Relaxed point defects in Cu2GeO3 (Cc)

Each is one defect in a periodic cell, named by the atoms that it adds and removes. Nearby atoms may have rearranged, and its site needn't be the most stable one. Unless it was free, the lattice is the bulk crystal's, which may come from another functional.

One Ge vacancy (Cu28Ge13O42, net moment 4 μB), relaxed in r2SCAN:
83
Lattice="-9.3245 0 -5.1194 0 10.647 0 -8.7734 -15.9705 -15.3336" pbc="T T T"
O -15.409 -9.787 -18.478
O -15.391 -13.263 -18.339
Ge -13.726 -9.661 -18.023
Cu -16.321 -4.2 -18.007
Cu -13.675 -13.798 -17.81
Cu -16.575 -11.838 -17.832
Cu -14.02 -6.326 -17.62
Cu -16.157 -8.414 -17.416
O -13.563 -10.157 -16.29
O -10.812 -15.542 -16.175
O -13.337 -12.963 -15.984
O -10.598 -11.632 -15.883
O -13.398 -6.214 -15.809
Ge -14.348 -11.613 -15.564
O -10.858 -7.722 -15.54
Ge -11.689 -6.198 -15.405
Cu -12.096 -9.303 -15.216
Cu -11.727 -2.31 -14.855
Cu -14.069 -7.465 -14.613
Cu -8.541 -7.408 -14.628
O -14.246 -0.535 -13.797
O -8.878 -11.164 -13.677
O -11.635 -5.882 -13.63
O -13.838 -3.958 -13.353
O -11.551 -9.876 -13.303
O -11.103 -3.079 -13.197
O -9.057 -8.363 -13.109
Ge -12.234 -4.385 -12.865
Ge -9.849 -9.892 -12.848
Cu -9.553 -4.056 -12.829
O -8.4 -5.457 -12.563
Cu -12.819 -1.029 -12.534
Cu -10.165 -6.888 -12.356
Cu -12.18 2.093 -12.089
O -12.325 -4.761 -11.132
O -9.643 0.368 -11.138
O -7.204 -7.315 -10.844
O -7.023 -4.299 -10.805
O -12.081 -1.12 -10.788
O -6.714 -1.032 -10.806
Ge -8.048 -5.772 -10.724
O -9.834 -6.082 -10.513
O -9.49 -2.409 -10.375
Cu -10.311 -4.136 -10.315
Ge -10.419 -0.959 -10.261
Cu -5.62 -4.181 -9.665
Cu -7.5 -2.392 -9.702
Cu -7.6 2.049 -9.576
Cu -10.202 3.352 -9.167
O -7.837 -5.756 -8.678
O -10.413 -0.488 -8.51
O -7.591 0.737 -8.23
O -10.38 6.255 -8.219
O -7.849 -2.964 -7.904
O -5.074 2.287 -7.914
Ge -8.668 -4.501 -7.76
Ge -5.882 0.74 -7.817
Cu -6.49 3.796 -7.755
O -10.305 2.257 -7.725
Cu -8.986 -1.41 -7.431
Cu -5.303 -3.01 -6.868
Cu -8.286 2.02 -6.94
O -5.677 0.311 -6.103
O -8.605 5.724 -6.005
O -5.658 4.6 -5.943
O -8.369 -0.84 -5.613
O -3.218 3.046 -5.413
O -5.925 -2.412 -5.261
O -8.451 2.967 -5.332
Ge -4.03 4.585 -5.307
Ge -6.693 -0.835 -5.12
Cu -7.22 6.777 -5.084
Cu -4.457 1.483 -4.924
Cu -6.426 3.315 -4.741
Cu -3.597 -2.084 -4.336
O -3.961 5.053 -3.553
O -6.348 10.459 -3.555
O -3.612 0.934 -3.151
O -4.122 7.828 -2.738
Ge -1.983 0.856 -2.563
Cu -2.353 4.707 -2.36
Cu -1.739 7.448 -1.837
Ge -0.157 4.345 -0.09
